Relaxed surfaces of Nb5Si3 (I4/mcm)

Miller indices refer to the conventional cell with roughly a = 10.0 Å, c = 5.1 Å. A slab's termination, or an adsorbate's site, needn't be the most stable one. Unless it was free, the lattice is the bulk crystal's, which may come from another functional.

A (001) slab (40 Nb and 24 Si atoms), relaxed in RPBE with the first 32 atoms held:
64
Lattice="10.1169 0 0 0 10.1169 0 0 0 23.7248" pbc="T T F"
Si 6.77 1.712 6.149
Si 1.712 3.347 6.149
Si 8.405 6.77 6.149
Si 3.347 8.405 6.149
Nb 2.26 0.719 6.34
Nb 9.398 2.26 6.34
Nb 4.34 2.799 6.34
Nb 7.318 4.34 6.34
Nb 2.799 5.777 6.34
Nb 5.777 7.318 6.34
Nb 0.719 7.857 6.34
Nb 7.857 9.398 6.34
Nb 5.058 0 7.18
Nb 0 5.058 7.18
Si 0 0 7.367
Si 5.058 5.058 7.367
Nb 7.899 0.77 8.696
Si 3.394 1.665 8.696
Nb 0.77 2.218 8.696
Nb 5.828 2.841 8.696
Si 8.452 3.394 8.696
Nb 2.841 4.289 8.696
Nb 7.276 5.828 8.696
Si 1.665 6.723 8.696
Nb 4.289 7.276 8.696
Nb 9.347 7.899 8.696
Si 6.723 8.452 8.696
Nb 2.218 9.347 8.696
Si 0 0 9.973
Nb 5.058 0 9.973
Nb 0 5.058 9.973
Si 5.058 5.058 9.973
Nb 2.219 0.776 11.254
Si 6.708 1.65 11.267
Nb 9.341 2.219 11.254
Nb 4.282 2.84 11.254
Si 1.65 3.409 11.267
Nb 7.277 4.282 11.254
Nb 2.84 5.834 11.254
Si 8.467 6.708 11.267
Nb 5.834 7.277 11.254
Nb 0.776 7.898 11.254
Si 3.409 8.467 11.267
Nb 7.898 9.341 11.254
Si 0 0 12.533
Si 5.058 5.058 12.533
Nb 5.058 0 12.594
Nb 0 5.058 12.594
Si 3.33 1.728 13.703
Si 8.389 3.33 13.703
Si 1.728 6.786 13.703
Si 6.786 8.389 13.703
Nb 7.858 0.691 13.76
Nb 0.691 2.259 13.76
Nb 5.749 2.799 13.76
Nb 2.799 4.368 13.76
Nb 7.317 5.749 13.76
Nb 4.368 7.317 13.76
Nb 9.426 7.858 13.76
Nb 2.259 9.426 13.76
Si 0 0 15.004
Si 5.058 5.058 15.004
Nb 5.058 0 15.061
Nb 0 5.058 15.061

A (001) slab (40 Nb and 24 Si atoms), relaxed in RPBE with the first 32 atoms held:
64
Lattice="10.1169 0 0 0 10.1169 0 0 0 23.7248" pbc="T T F"
Si 0 0 6.232
Nb 5.058 0 6.209
Nb 0 5.058 6.209
Si 5.058 5.058 6.232
Nb 7.856 0.695 7.477
Si 3.337 1.721 7.539
Nb 0.695 2.261 7.477
Nb 5.753 2.797 7.477
Si 8.396 3.337 7.539
Nb 2.797 4.364 7.477
Nb 7.32 5.753 7.477
Si 1.721 6.78 7.539
Nb 4.364 7.32 7.477
Nb 9.422 7.856 7.477
Si 6.78 8.396 7.539
Nb 2.261 9.422 7.477
Si 0 0 8.696
Nb 5.058 0 8.696
Nb 0 5.058 8.696
Si 5.058 5.058 8.696
Nb 2.218 0.77 9.973
Si 6.723 1.665 9.973
Nb 9.347 2.218 9.973
Nb 4.289 2.841 9.973
Si 1.665 3.394 9.973
Nb 7.276 4.289 9.973
Nb 2.841 5.828 9.973
Si 8.452 6.723 9.973
Nb 5.828 7.276 9.973
Nb 0.77 7.899 9.973
Si 3.394 8.452 9.973
Nb 7.899 9.347 9.973
Si 0 0 11.257
Nb 5.058 0 11.298
Nb 0 5.058 11.298
Si 5.058 5.058 11.257
Nb 7.927 0.783 12.511
Nb 0.783 2.19 12.511
Nb 5.841 2.868 12.511
Nb 2.868 4.276 12.511
Nb 7.249 5.841 12.511
Nb 4.276 7.249 12.511
Nb 9.334 7.927 12.511
Nb 2.19 9.334 12.511
Si 3.436 1.623 12.567
Si 8.494 3.436 12.567
Si 1.623 6.681 12.567
Si 6.681 8.494 12.567
Si 0 0 13.858
Si 5.058 5.058 13.858
Nb 5.058 0 14.077
Nb 0 5.058 14.077
Nb 2.255 0.713 14.884
Nb 9.404 2.255 14.884
Nb 4.345 2.804 14.884
Nb 7.313 4.345 14.884
Nb 2.804 5.772 14.884
Nb 5.772 7.313 14.884
Nb 0.713 7.862 14.884
Nb 7.862 9.404 14.884
Si 6.778 1.719 15.074
Si 1.719 3.339 15.074
Si 8.398 6.778 15.074
Si 3.339 8.398 15.074

A (001) slab with H added as an adsorbate (1 H, 40 Nb and 24 Si atoms), relaxed in RPBE with the first 32 atoms held:
65
Lattice="10.1169 0 0 0 10.1169 0 0 0 23.7248" pbc="T T F"
Si 6.77 1.712 6.149
Si 1.712 3.347 6.149
Si 8.405 6.77 6.149
Si 3.347 8.405 6.149
Nb 2.26 0.719 6.34
Nb 9.398 2.26 6.34
Nb 4.34 2.799 6.34
Nb 7.318 4.34 6.34
Nb 2.799 5.777 6.34
Nb 5.777 7.318 6.34
Nb 0.719 7.857 6.34
Nb 7.857 9.398 6.34
Nb 5.058 0 7.18
Nb 0 5.058 7.18
Si 0 0 7.367
Si 5.058 5.058 7.367
Nb 7.899 0.77 8.696
Si 3.394 1.665 8.696
Nb 0.77 2.218 8.696
Nb 5.828 2.841 8.696
Si 8.452 3.394 8.696
Nb 2.841 4.289 8.696
Nb 7.276 5.828 8.696
Si 1.665 6.723 8.696
Nb 4.289 7.276 8.696
Nb 9.347 7.899 8.696
Si 6.723 8.452 8.696
Nb 2.218 9.347 8.696
Si 0 0 9.973
Nb 5.058 0 9.973
Nb 0 5.058 9.973
Si 5.058 5.058 9.973
Nb 2.218 0.775 11.249
Nb 4.284 2.84 11.249
Si 6.708 1.652 11.265
Nb 9.34 2.224 11.251
Si 1.652 3.407 11.268
Nb 7.28 4.289 11.261
Nb 2.835 5.836 11.252
Si 8.465 6.711 11.273
Nb 5.832 7.276 11.255
Nb 0.77 7.896 11.261
Si 3.406 8.468 11.265
Nb 7.898 9.343 11.255
Si 0.003 0.004 12.531
Si 5.057 5.053 12.531
Nb 5.05 0.009 12.588
Nb 0.01 5.049 12.58
Si 3.33 1.729 13.694
Si 8.391 3.346 13.721
Si 1.714 6.785 13.721
Si 6.768 8.407 13.687
Nb 7.86 0.695 13.757
Nb 0.699 2.262 13.772
Nb 5.753 2.796 13.763
Nb 2.799 4.361 13.772
Nb 7.31 5.775 13.795
Nb 4.365 7.312 13.751
Nb 9.402 7.868 13.795
Nb 2.259 9.424 13.757
Si 0.004 0.009 15.004
Si 5.051 5.056 15.004
Nb 5.071 0.027 15.054
Nb 0.059 5.001 15.058
H 8.725 6.453 15.127

A (001) slab with H added as an adsorbate (1 H, 40 Nb and 24 Si atoms), relaxed in RPBE with the first 32 atoms held:
65
Lattice="10.1169 0 0 0 10.1169 0 0 0 23.7248" pbc="T T F"
Si 0 0 6.232
Nb 5.058 0 6.209
Nb 0 5.058 6.209
Si 5.058 5.058 6.232
Nb 7.856 0.695 7.477
Si 3.337 1.721 7.539
Nb 0.695 2.261 7.477
Nb 5.753 2.797 7.477
Si 8.396 3.337 7.539
Nb 2.797 4.364 7.477
Nb 7.32 5.753 7.477
Si 1.721 6.78 7.539
Nb 4.364 7.32 7.477
Nb 9.422 7.856 7.477
Si 6.78 8.396 7.539
Nb 2.261 9.422 7.477
Si 0 0 8.696
Nb 5.058 0 8.696
Nb 0 5.058 8.696
Si 5.058 5.058 8.696
Nb 2.218 0.77 9.973
Si 6.723 1.665 9.973
Nb 9.347 2.218 9.973
Nb 4.289 2.841 9.973
Si 1.665 3.394 9.973
Nb 7.276 4.289 9.973
Nb 2.841 5.828 9.973
Si 8.452 6.723 9.973
Nb 5.828 7.276 9.973
Nb 0.77 7.899 9.973
Si 3.394 8.452 9.973
Nb 7.899 9.347 9.973
Nb 5.058 -0.001 11.303
Si 10.115 0.003 11.255
Si 5.061 5.057 11.255
Nb 10.114 5.056 11.313
Nb 7.92 0.783 12.507
Nb 0.781 2.199 12.508
Nb 5.842 2.862 12.507
Nb 2.871 4.272 12.508
Nb 7.258 5.84 12.508
Nb 4.275 7.242 12.516
Nb 9.331 7.93 12.508
Nb 2.183 9.333 12.516
Si 3.433 1.621 12.574
Si 8.495 3.436 12.565
Si 1.618 6.676 12.565
Si 6.68 8.491 12.574
Si 10.108 0.019 13.841
Si 5.078 5.05 13.841
Nb 10.111 5.053 14.133
Nb 5.052 10.11 14.086
Nb 2.251 0.691 14.89
Nb 9.396 2.268 14.89
Nb 4.353 2.818 14.886
Nb 7.326 4.337 14.89
Nb 2.816 5.767 14.891
Nb 5.749 7.309 14.89
Nb 0.708 7.875 14.891
Nb 7.877 9.412 14.886
Si 6.776 1.717 15.08
Si 1.734 3.303 15.055
Si 8.362 6.792 15.055
Si 3.328 8.387 15.08
H 1.006 6.064 15.642

A (001) slab with OH added as an adsorbate (1 H, 40 Nb, 1 O and 24 Si atoms), relaxed in RPBE with the first 32 atoms held:
66
Lattice="10.1169 0 0 0 10.1169 0 0 0 23.7248" pbc="T T F"
Si 6.77 1.712 6.149
Si 1.712 3.347 6.149
Si 8.405 6.77 6.149
Si 3.347 8.405 6.149
Nb 2.26 0.719 6.34
Nb 9.398 2.26 6.34
Nb 4.34 2.799 6.34
Nb 7.318 4.34 6.34
Nb 2.799 5.777 6.34
Nb 5.777 7.318 6.34
Nb 0.719 7.857 6.34
Nb 7.857 9.398 6.34
Nb 5.058 0 7.18
Nb 0 5.058 7.18
Si 0 0 7.367
Si 5.058 5.058 7.367
Nb 7.899 0.77 8.696
Si 3.394 1.665 8.696
Nb 0.77 2.218 8.696
Nb 5.828 2.841 8.696
Si 8.452 3.394 8.696
Nb 2.841 4.289 8.696
Nb 7.276 5.828 8.696
Si 1.665 6.723 8.696
Nb 4.289 7.276 8.696
Nb 9.347 7.899 8.696
Si 6.723 8.452 8.696
Nb 2.218 9.347 8.696
Si 0 0 9.973
Nb 5.058 0 9.973
Nb 0 5.058 9.973
Si 5.058 5.058 9.973
Nb 9.344 2.218 11.25
Nb 7.277 4.285 11.25
Nb 2.84 5.832 11.25
Nb 0.773 7.898 11.25
Nb 2.215 0.775 11.255
Si 6.71 1.652 11.275
Nb 4.283 2.843 11.255
Si 1.649 3.409 11.262
Si 8.467 6.708 11.262
Nb 5.834 7.274 11.255
Si 3.407 8.465 11.275
Nb 7.902 9.342 11.255
Si 0 0 12.532
Si 5.058 5.058 12.532
Nb 5.058 0 12.56
Nb 0 5.058 12.593
Si 3.344 1.715 13.716
Nb 0.696 2.258 13.75
Si 8.389 3.33 13.698
Nb 2.8 4.363 13.75
Nb 7.317 5.754 13.75
Si 1.728 6.787 13.698
Nb 9.421 7.859 13.75
Si 6.773 8.402 13.716
Nb 7.858 0.694 13.761
Nb 5.753 2.8 13.761
Nb 4.364 7.317 13.761
Nb 2.259 9.423 13.761
Si 0 0 14.994
Si 5.058 5.058 14.994
Nb 0 5.058 15.059
Nb 5.058 0 15.159
O 5.058 0 17.075
H 5.058 0 18.04

A (001) slab with OH added as an adsorbate (1 H, 40 Nb, 1 O and 24 Si atoms), relaxed in RPBE with the first 32 atoms held:
66
Lattice="10.1169 0 0 0 10.1169 0 0 0 23.7248" pbc="T T F"
Si 6.77 1.712 6.149
Si 1.712 3.347 6.149
Si 8.405 6.77 6.149
Si 3.347 8.405 6.149
Nb 2.26 0.719 6.34
Nb 9.398 2.26 6.34
Nb 4.34 2.799 6.34
Nb 7.318 4.34 6.34
Nb 2.799 5.777 6.34
Nb 5.777 7.318 6.34
Nb 0.719 7.857 6.34
Nb 7.857 9.398 6.34
Nb 5.058 0 7.18
Nb 0 5.058 7.18
Si 0 0 7.367
Si 5.058 5.058 7.367
Nb 7.899 0.77 8.696
Si 3.394 1.665 8.696
Nb 0.77 2.218 8.696
Nb 5.828 2.841 8.696
Si 8.452 3.394 8.696
Nb 2.841 4.289 8.696
Nb 7.276 5.828 8.696
Si 1.665 6.723 8.696
Nb 4.289 7.276 8.696
Nb 9.347 7.899 8.696
Si 6.723 8.452 8.696
Nb 2.218 9.347 8.696
Si 0 0 9.973
Nb 5.058 0 9.973
Nb 0 5.058 9.973
Si 5.058 5.058 9.973
Nb 9.338 2.225 11.249
Nb 2.834 5.838 11.248
Nb 2.214 0.773 11.255
Si 6.708 1.653 11.266
Nb 4.286 2.845 11.255
Si 1.652 3.407 11.266
Nb 7.283 4.289 11.268
Si 8.459 6.717 11.286
Nb 5.834 7.277 11.251
Nb 0.769 7.892 11.268
Si 3.406 8.467 11.266
Nb 7.898 9.341 11.251
Si 5.062 5.06 12.536
Si 10.116 10.113 12.536
Nb 5.044 0.015 12.584
Nb 0.009 5.05 12.576
Si 6.761 8.414 13.638
Si 3.339 1.719 13.716
Si 8.404 3.328 13.714
Si 1.73 6.771 13.715
Nb 7.861 0.694 13.76
Nb 0.717 2.248 13.77
Nb 5.756 2.799 13.758
Nb 2.809 4.341 13.77
Nb 7.305 5.768 13.82
Nb 4.364 7.314 13.761
Nb 9.408 7.87 13.82
Nb 2.26 9.419 13.759
Si 0.002 0.015 15.012
Nb 0.073 4.985 15.043
Si 5.044 5.056 15.012
Nb 5.065 10.1 15.049
O 8.671 6.504 15.538
H 8.274 6.903 16.329

A (001) slab with OH added as an adsorbate (1 H, 40 Nb, 1 O and 24 Si atoms), relaxed in RPBE with the first 32 atoms held:
66
Lattice="10.1169 0 0 0 10.1169 0 0 0 23.7248" pbc="T T F"
Si 0 0 6.232
Nb 5.058 0 6.209
Nb 0 5.058 6.209
Si 5.058 5.058 6.232
Nb 7.856 0.695 7.477
Si 3.337 1.721 7.539
Nb 0.695 2.261 7.477
Nb 5.753 2.797 7.477
Si 8.396 3.337 7.539
Nb 2.797 4.364 7.477
Nb 7.32 5.753 7.477
Si 1.721 6.78 7.539
Nb 4.364 7.32 7.477
Nb 9.422 7.856 7.477
Si 6.78 8.396 7.539
Nb 2.261 9.422 7.477
Si 0 0 8.696
Nb 5.058 0 8.696
Nb 0 5.058 8.696
Si 5.058 5.058 8.696
Nb 2.218 0.77 9.973
Si 6.723 1.665 9.973
Nb 9.347 2.218 9.973
Nb 4.289 2.841 9.973
Si 1.665 3.394 9.973
Nb 7.276 4.289 9.973
Nb 2.841 5.828 9.973
Si 8.452 6.723 9.973
Nb 5.828 7.276 9.973
Nb 0.77 7.899 9.973
Si 3.394 8.452 9.973
Nb 7.899 9.347 9.973
Nb 5.058 -0.001 11.294
Nb 0.011 5.069 11.313
Si 5.053 5.055 11.257
Si 10.114 10.111 11.257
Nb 7.932 0.784 12.514
Nb 0.784 2.192 12.504
Nb 5.843 2.873 12.514
Si 8.489 3.43 12.541
Nb 2.862 4.278 12.523
Nb 7.25 5.843 12.504
Nb 4.281 7.252 12.505
Nb 9.337 7.92 12.523
Nb 2.193 9.339 12.505
Si 3.438 1.632 12.562
Si 6.69 8.497 12.562
Si 1.637 6.696 12.653
Si 5.044 5.068 13.849
Si 0.01 10.103 13.849
Nb 10.083 5.024 14.025
Nb 5.085 0.027 14.058
Nb 2.249 0.707 14.875
Nb 9.405 2.252 14.87
Nb 4.351 2.838 14.89
Nb 7.31 4.347 14.87
Nb 5.765 7.308 14.875
Nb 7.896 9.409 14.89
Si 1.716 3.332 15.048
Nb 2.801 5.825 15.019
Si 8.39 6.775 15.048
Nb 0.766 7.859 15.019
Si 3.385 8.443 14.995
Si 6.788 1.73 15.082
O 1.468 6.528 16.6
H 0.804 5.863 16.853

A (101) slab (30 Nb and 18 Si atoms), relaxed in r2SCAN:
48
Lattice="7.5437 0 0 0.8496 7.4957 0 0 0 27.6571" pbc="T T F"
Nb 3.677 0.224 7.674
Si 8.094 4.924 8.029
Si 1.242 1.071 8.058
Nb 5.502 5.094 8.067
Nb 2.659 3.262 8.206
Nb 7.256 7.386 8.471
Si 5.06 2.224 8.566
Nb 2.667 6.133 9.011
Nb 7.446 2.812 9.538
Si 5.042 6.676 10.113
Nb 2.822 1.469 10.293
Nb 4.638 4.106 10.33
Si 0.459 0.375 10.448
Nb 7.434 5.596 10.631
Si 1.998 3.962 10.83
Nb 5.591 1.172 11.216
Nb 2.823 6.281 11.943
Si 6.395 3.506 12.267
Nb 0.936 1.89 12.57
Nb 3.792 3.385 12.693
Si 7.976 7.123 12.704
Nb 5.558 6.003 12.841
Si 3.345 0.793 13.07
Nb 0.953 4.634 13.492
Nb 5.741 1.344 14.165
Si 3.349 5.185 14.587
Nb 1.986 7.471 14.816
Nb 2.902 2.593 14.964
Si 7.111 6.351 14.953
Nb 5.758 4.088 15.087
Si 0.299 2.472 15.391
Nb 4.72 7.193 15.715
Nb 1.103 4.807 16.442
Si 4.696 2.016 16.827
Nb 6.804 0.382 17.026
Si 6.235 5.604 17.209
Nb 2.056 1.872 17.327
Nb 3.872 4.509 17.364
Si 2.502 6.798 17.544
Nb 6.792 3.166 18.119
Nb 4.877 7.341 18.647
Si 1.634 3.754 19.091
Nb 7.832 6.087 19.186
Nb 4.035 2.716 19.451
Nb 1.192 0.884 19.59
Si 6.144 1.054 19.628
Si 5.452 4.908 19.599
Nb 3.017 5.754 19.983

A (001) slab (50 Nb and 30 Si atoms), relaxed in r2SCAN with the first 32 atoms held:
80
Lattice="10.0497 0 0 0 10.0497 0 0 0 26.1725" pbc="T T F"
Si 0 0 11.188
Nb 5.025 0 11.188
Nb 0 5.025 11.188
Si 5.025 5.025 11.188
Nb 7.849 0.765 12.453
Si 3.372 1.653 12.453
Nb 0.765 2.2 12.453
Nb 5.79 2.824 12.453
Si 8.397 3.372 12.453
Nb 2.824 4.26 12.453
Nb 7.225 5.79 12.453
Si 1.653 6.678 12.453
Nb 4.26 7.225 12.453
Nb 9.285 7.849 12.453
Si 6.678 8.397 12.453
Nb 2.2 9.285 12.453
Si 0 0 13.719
Nb 5.025 0 13.719
Nb 0 5.025 13.719
Si 5.025 5.025 13.719
Nb 2.2 0.765 14.985
Si 6.678 1.653 14.985
Nb 9.285 2.2 14.985
Nb 4.26 2.824 14.985
Si 1.653 3.372 14.985
Nb 7.225 4.26 14.985
Nb 2.824 5.79 14.985
Si 8.397 6.678 14.985
Nb 5.79 7.225 14.985
Nb 0.765 7.849 14.985
Si 3.372 8.397 14.985
Nb 7.849 9.285 14.985
Si 3.323 1.702 7.41
Si 8.348 3.323 7.41
Si 1.702 6.727 7.41
Si 6.727 8.348 7.41
Nb 7.819 0.715 7.603
Nb 0.715 2.231 7.603
Nb 5.74 2.794 7.603
Nb 2.794 4.31 7.603
Nb 7.256 5.74 7.603
Nb 4.31 7.256 7.603
Nb 9.335 7.819 7.603
Nb 2.231 9.335 7.603
Nb 5.025 0 8.41
Nb 0 5.025 8.41
Si 0 0 8.627
Si 5.025 5.025 8.627
Si 6.636 1.612 9.909
Si 1.612 3.413 9.909
Si 8.438 6.636 9.909
Si 3.413 8.438 9.909
Nb 2.175 0.778 9.96
Nb 9.272 2.175 9.96
Nb 4.247 2.85 9.96
Nb 7.2 4.247 9.96
Nb 2.85 5.803 9.96
Nb 5.803 7.2 9.96
Nb 0.778 7.875 9.96
Nb 7.875 9.272 9.96
Si 0 0 16.255
Nb 5.025 0 16.32
Nb 0 5.025 16.32
Si 5.025 5.025 16.255
Si 3.305 1.72 17.413
Si 8.329 3.305 17.413
Si 1.72 6.745 17.413
Si 6.745 8.329 17.413
Nb 7.806 0.682 17.477
Nb 0.682 2.244 17.477
Nb 5.707 2.781 17.477
Nb 2.781 4.343 17.477
Nb 7.269 5.707 17.477
Nb 4.343 7.269 17.477
Nb 9.367 7.806 17.477
Nb 2.244 9.367 17.477
Si 0 0 18.692
Si 5.025 5.025 18.692
Nb 5.025 0 18.761
Nb 0 5.025 18.761

A (211) slab (40 Nb and 24 Si atoms), relaxed in r2SCAN:
64
Lattice="7.5437 0 0 -2.5489 10.0839 0 0 0 28.181" pbc="T T F"
Si 3.267 5.162 7.54
Nb 1.009 3.831 7.685
Si 6.314 2.431 8.09
Nb 3.735 2.377 8.162
Si -1.211 7.521 8.16
Nb 5.691 4.998 8.634
Nb 1.116 6.404 8.669
Nb 0.262 9.641 8.933
Nb 3.853 7.129 9.32
Nb 5.549 0.335 9.528
Nb 0.938 1.768 9.488
Si -2.166 9.24 9.669
Nb 2.922 4.111 9.91
Si 0.269 4.504 10.225
Si 3.331 1.664 10.685
Nb 5.682 2.947 10.715
Si 1.683 8.359 10.684
Nb -0.783 7.198 10.808
Si 4.703 5.568 11.266
Si 7.115 0.85 11.567
Nb 2.082 5.88 11.568
Nb -0.602 9.843 11.904
Nb 4.068 8.369 11.957
Nb 1.127 2.908 12.203
Nb 4.725 0.472 12.612
Nb 3.853 3.595 12.895
Nb -0.749 5.114 12.856
Nb 1.219 7.6 13.224
Si 6.269 2.531 13.257
Si -1.409 7.89 13.56
Nb 4.047 6.319 14.028
Si 2.503 1.646 14.096
Si 1.643 5.122 14.085
Nb 0.098 0.449 14.153
Si 3.005 8.962 14.621
Si 5.42 4.237 14.924
Nb 0.378 9.252 14.957
Nb 4.895 1.654 15.325
Nb 0.293 3.173 15.286
Nb -0.58 6.296 15.569
Nb 3.018 3.86 15.978
Nb 5.072 8.484 16.224
Nb 2.198 7.009 16.277
Nb 2.063 0.888 16.613
Si 4.574 5.918 16.614
Si 6.986 1.2 16.915
Nb 2.379 9.654 17.373
Nb 6.007 3.821 17.466
Si 0.814 5.105 17.496
Si -0.087 8.493 17.497
Si 3.876 2.264 17.956
Nb 1.224 2.657 18.271
Si 3.762 7.612 18.512
Nb 3.207 5.001 18.693
Nb -1.404 6.434 18.653
Nb -2.257 9.723 18.861
Nb 1.334 7.212 19.248
Nb 3.029 0.364 19.512
Nb 5.997 1.77 19.547
Nb 0.41 4.391 20.019
Si 2.807 9.332 20.021
Si 5.375 4.337 20.091
Nb 3.137 2.937 20.496
Si 0.878 1.607 20.641

A (112) slab (50 Nb and 30 Si atoms), relaxed in r2SCAN:
80
Lattice="7.5437 0 0 0 14.2124 0 0 0 26.7042" pbc="T T F"
Nb 4.56 3.553 7.436
Si 1.986 3.553 7.97
Nb 1.8 9.169 8.062
Nb 1.8 12.15 8.062
Nb 2.822 1.068 8.28
Nb 2.822 6.039 8.28
Si 0.374 0.044 8.441
Si 0.374 7.063 8.441
Si 4.185 8.256 8.634
Si 4.185 13.063 8.634
Nb 5.537 1.107 9.164
Nb 5.537 6 9.164
Si 6.421 3.553 9.455
Nb 6.592 9.137 9.471
Nb 3.818 10.659 9.53
Nb 6.592 12.182 9.471
Nb 3.824 3.553 9.783
Nb 0.965 2.088 10.103
Nb 0.965 5.018 10.103
Si 1.139 10.659 10.215
Nb 1.957 8.116 10.493
Nb 1.957 13.203 10.493
Si 7.131 0.006 10.961
Si 3.347 1.221 10.989
Si 3.347 5.885 10.989
Si 7.131 7.1 10.961
Nb 4.731 8.115 11.46
Nb 4.731 13.203 11.46
Si 5.525 10.659 11.657
Nb 5.738 2.09 11.845
Nb 5.738 5.016 11.845
Nb 2.951 10.659 12.131
Nb 2.918 3.553 12.169
Si 0.302 3.553 12.546
Nb 0.087 9.22 12.513
Nb 0.087 12.098 12.513
Nb 1.128 0.992 12.874
Nb 1.128 6.114 12.874
Si 6.269 7.12 13.352
Si 2.497 8.364 13.352
Si 2.497 12.955 13.352
Si 6.269 14.198 13.352
Nb 3.867 0.992 13.83
Nb 3.867 6.114 13.83
Si 4.693 3.553 14.158
Nb 4.908 9.22 14.191
Nb 4.908 12.098 14.191
Nb 2.077 3.553 14.535
Nb 2.044 10.659 14.574
Nb 6.801 2.09 14.86
Nb 6.801 5.016 14.86
Si 7.013 10.659 15.047
Nb 0.264 8.115 15.244
Nb 0.264 13.203 15.244
Si 5.408 0.006 15.744
Si 1.648 1.221 15.715
Si 1.648 5.885 15.715
Si 5.408 7.1 15.744
Nb 3.038 8.116 16.211
Nb 3.038 13.203 16.211
Si 3.856 10.659 16.49
Nb 4.03 2.088 16.602
Nb 4.03 5.018 16.602
Nb 1.171 3.553 16.921
Si 6.118 3.553 17.249
Nb 5.947 9.137 17.233
Nb 1.177 10.659 17.174
Nb 5.947 12.182 17.233
Nb 7.002 1.107 17.54
Nb 7.002 6 17.54
Si 0.81 8.256 18.07
Si 0.81 13.063 18.07
Si 4.621 0.044 18.263
Si 4.621 7.063 18.263
Nb 2.173 1.068 18.425
Nb 2.173 6.039 18.425
Nb 3.195 9.169 18.642
Nb 3.195 12.15 18.642
Si 3.009 3.553 18.734
Nb 0.435 3.553 19.268

A (111) slab (50 Nb and 30 Si atoms), relaxed in r2SCAN:
80
Lattice="11.2532 0 0 -2.2783 11.0201 0 0 0 25.0891" pbc="T T F"
Si 5.238 6.522 7.646
Nb 9.831 3.914 8.227
Nb 0.347 6.08 8.229
Si 4.196 10.374 8.195
Si 7.264 3.197 8.295
Nb 1.658 3.269 8.311
Si 0.567 8.733 8.262
Nb 6.399 8.672 8.318
Nb 4.67 4.108 8.414
Nb 1.466 0.098 8.465
Nb 3.159 7.952 8.597
Nb 8.542 0.937 8.734
Si 3.621 1.634 8.786
Nb 7.442 5.762 8.892
Nb 9.359 8.031 8.967
Si -0.362 1.859 9.476
Si 2.56 5.506 9.547
Nb 1.974 10.279 9.917
Nb 6.057 1.499 9.954
Si 9.741 5.776 10.25
Nb 4.941 6.473 10.334
Nb 8.177 10.378 10.263
Nb 5.147 9.559 10.428
Nb 0.566 4.097 10.498
Si 6.208 4.106 10.482
Si -0.531 9.605 10.483
Nb 8.724 3.35 10.692
Nb 0.679 7.265 10.681
Si 7.15 7.944 10.765
Nb 1.805 1.222 10.914
Nb 3.66 3.511 10.945
Si 8.238 0.858 11.488
Si 3.026 8.289 11.455
Nb 7.576 5.706 12.115
Nb 9.433 7.939 12.118
Si 4.156 1.2 12.157
Nb 10.577 1.87 12.381
Nb 2.515 5.808 12.39
Si -1.714 10.548 12.523
Nb 3.905 10.555 12.477
Nb -0.557 5.047 12.612
Si 5.063 5.054 12.566
Nb 6.303 2.712 12.708
Nb 0.833 9.794 12.699
Si 1.471 3.383 12.932
Nb 5.169 7.663 12.971
Nb 7.026 9.896 12.974
Si 8.642 3.724 13.602
Si 0.322 7.313 13.634
Nb 1.967 1.071 14.144
Nb 3.822 3.361 14.175
Si 7.451 7.658 14.324
Nb 8.156 1.232 14.397
Nb 2.669 8.337 14.408
Nb 5.06 0.485 14.591
Si 10.672 0.477 14.607
Si 3.879 5.997 14.606
Nb 9.455 6.044 14.661
Nb 6.424 5.225 14.826
Nb -1.592 9.13 14.756
Si 4.86 9.826 14.839
Nb -0.431 3.084 15.136
Nb 1.375 5.323 15.172
Si 0.788 10.096 15.542
Si 5.989 2.723 15.613
Nb 5.242 7.571 16.122
Nb 7.16 9.84 16.197
Si 2.005 2.949 16.303
Nb 8.338 3.646 16.355
Nb 0.189 7.651 16.492
Nb 4.16 4.484 16.624
Nb 0.957 0.475 16.675
Nb 3.969 1.314 16.778
Si 9.616 1.385 16.794
Si 2.781 6.869 16.827
Nb 8.202 6.931 16.771
Nb 7.049 0.668 16.862
Si -0.848 5.228 16.894
Nb 3.001 9.522 16.86
Si 9.364 9.081 17.443

A (411) slab (50 Nb and 30 Si atoms), relaxed in r2SCAN:
80
Lattice="10.4011 0 0 1.1577 11.1934 0 0 0 24.8811" pbc="T T F"
Si 7.578 6.435 7.472
Nb 7.129 0.576 7.583
Nb 2.944 8.132 7.611
Si 10.794 8.877 7.674
Nb 5.166 5.341 8.019
Si 2.738 1.594 8.11
Si 9.411 1.678 8.082
Nb 0.778 3.671 8.149
Nb 7.839 3.932 8.146
Nb 5.488 10.54 8.128
Si 5.684 7.893 8.283
Nb 8.13 8.949 8.309
Nb 2.246 10.762 8.289
Si 2.382 5.777 8.42
Nb 5.369 2.145 8.566
Nb 9.985 6.374 8.624
Nb 3.42 3.599 9.612
Nb 10.089 10.671 9.631
Si 3.906 9.222 9.701
Si 6.132 0.055 9.913
Nb 1.56 8.054 10.016
Nb 7.339 6.461 10.135
Nb 0.682 1.904 10.153
Si 5.926 4.209 10.21
Si 9.359 4.318 10.22
Nb 7.84 2.104 10.339
Nb 4.218 6.637 10.28
Nb 3.304 0.479 10.509
Si 9.105 8.413 10.648
Nb 1.513 4.92 10.755
Si 2.081 10.521 10.832
Nb 6.259 9.011 10.855
Nb 5.271 2.118 11.769
Si 9.47 0.685 11.902
Nb 10.054 6.245 11.882
Si 2.431 2.803 11.996
Nb 3.687 9.077 12.334
Nb 8.28 10.688 12.295
Nb 7.413 4.574 12.375
Si 2.169 6.908 12.4
Nb 4.175 4.789 12.547
Si 5.692 6.958 12.481
Nb 10.85 9.292 12.506
Nb 9.982 3.179 12.586
Si 5.43 11.064 12.885
Si 7.635 1.988 12.979
Nb 8.208 7.622 13
Nb 1.433 0.555 13.112
Si 5.78 3.345 14.049
Nb 1.602 4.855 14.026
Nb 6.348 8.946 14.126
Si 9.158 5.453 14.233
Nb 3.4 2.194 14.372
Nb 9.264 0.569 14.542
Nb 3.644 7.229 14.602
Nb 6.022 0.769 14.728
Nb 10.924 7.406 14.746
Si 8.903 9.548 14.661
Si 1.936 9.657 14.672
Nb 6.302 5.812 14.865
Si 0.572 2.618 14.968
Nb 8.174 3.196 15.25
Si 3.956 4.644 15.18
Nb 4.442 10.267 15.269
Nb 1.335 0.528 16.315
Nb 8.278 7.493 16.257
Si 5.479 8.089 16.461
Nb 5.616 3.104 16.592
Nb 10.132 4.917 16.573
Si 2.177 5.973 16.598
Nb 10.424 9.935 16.735
Nb 7.083 10.195 16.732
Si 7.693 0.995 16.799
Si 3.966 1.079 16.771
Nb 2.374 3.326 16.753
Nb 2.695 8.525 16.862
Si 7.468 4.989 17.207
Nb 9.976 2.097 17.298
Nb 4.917 5.734 17.27
Si 10.684 7.431 17.41
